Relaxed surfaces of Mn2FeSi (F-43m)

Miller indices refer to the conventional cell with roughly a = 5.6 Å. A slab's termination, or an adsorbate's site, needn't be the most stable one. Unless it was free, the lattice is the bulk crystal's, which may come from another functional.

A (110) slab (5 Fe, 10 Mn and 5 Si atoms, net moment 8.3 μB), relaxed in r2SCAN:
20
Lattice="3.997 0 0 0 5.6527 0 0 0 22.2741" pbc="T T F"
Mn 0 5.642 6.949
Mn 1.999 1.442 7.058
Fe 0 2.918 7.08
Si 1.999 4.173 7.14
Fe 1.999 0.001 9.108
Si 0 1.402 9.106
Mn 1.999 2.799 9.146
Mn 0 4.232 9.125
Mn 0 0.001 11.137
Mn 1.999 1.399 11.137
Fe 0 2.825 11.137
Si 1.999 4.257 11.137
Mn 1.999 2.799 13.128
Mn 0 4.232 13.149
Fe 1.999 0.001 13.166
Si 0 1.402 13.168
Si 1.999 4.173 15.134
Mn 1.999 1.442 15.216
Fe 0 2.918 15.194
Mn 0 5.642 15.325

A (110) slab with O added as an adsorbate (10 Fe, 20 Mn, 1 O and 10 Si atoms, net moment 16.5 μB), relaxed in r2SCAN with the first 24 atoms held:
41
Lattice="3.997 5.6527 0 -3.997 5.6527 0 0 0 22.2741" pbc="T T F"
Mn 0 5.642 5.699
Mn 0 11.295 5.699
Fe 0 2.918 5.83
Mn -1.999 7.095 5.808
Mn 1.999 7.095 5.808
Fe 0 8.571 5.83
Si -1.999 4.173 5.89
Si 1.999 4.173 5.89
Si 0 1.402 7.856
Mn 0 4.232 7.875
Fe -1.999 5.654 7.858
Fe 1.999 5.654 7.858
Si 0 7.054 7.856
Mn -1.999 8.452 7.896
Mn 1.999 8.452 7.896
Mn 0 9.884 7.875
Mn 0 0.001 9.887
Fe 0 2.825 9.887
Si -1.999 4.257 9.887
Si 1.999 4.257 9.887
Mn 0 5.654 9.887
Mn -1.999 7.051 9.887
Mn 1.999 7.051 9.887
Fe 0 8.478 9.887
Si 0 1.381 11.843
Mn -1.971 2.791 11.904
Mn 1.971 2.791 11.904
Mn 0 4.28 11.892
Si 0 7.049 11.874
Mn 0 9.893 11.866
Fe -2.014 5.695 11.975
Fe 2.014 5.695 11.975
Fe 0 8.477 13.823
Si -2.001 4.159 13.897
Si 2.001 4.159 13.897
Fe 0 3.056 13.974
Mn 0 11.104 14.039
Mn 0 5.723 14.068
Mn -2.114 7.131 14.212
Mn 2.114 7.131 14.212
O 0 1.433 15.015

A (110) slab (10 Fe, 20 Mn and 10 Si atoms, net moment 16.7 μB), relaxed in r2SCAN with the first 24 atoms held:
40
Lattice="3.997 5.6527 0 -3.997 5.6527 0 0 0 22.2741" pbc="T T F"
Mn 0 5.642 5.699
Mn 0 11.295 5.699
Fe 0 2.918 5.83
Mn -1.999 7.095 5.808
Mn 1.999 7.095 5.808
Fe 0 8.571 5.83
Si -1.999 4.173 5.89
Si 1.999 4.173 5.89
Si 0 1.402 7.856
Mn 0 4.232 7.875
Fe -1.999 5.654 7.858
Fe 1.999 5.654 7.858
Si 0 7.054 7.856
Mn -1.999 8.452 7.896
Mn 1.999 8.452 7.896
Mn 0 9.884 7.875
Mn 0 0.001 9.887
Fe 0 2.825 9.887
Si -1.999 4.257 9.887
Si 1.999 4.257 9.887
Mn 0 5.654 9.887
Mn -1.999 7.051 9.887
Mn 1.999 7.051 9.887
Fe 0 8.478 9.887
Si 0 1.403 11.916
Mn 0 4.232 11.899
Fe -1.998 5.655 11.917
Fe 1.998 5.655 11.917
Si 0 7.056 11.916
Mn -1.999 8.453 11.878
Mn 1.999 8.453 11.878
Mn 0 9.885 11.899
Fe 0 2.92 13.945
Si -1.999 4.173 13.887
Si 1.999 4.173 13.887
Fe 0 8.572 13.944
Mn -1.999 7.097 13.965
Mn 1.999 7.097 13.965
Mn 0 5.645 14.072
Mn 0 11.297 14.073
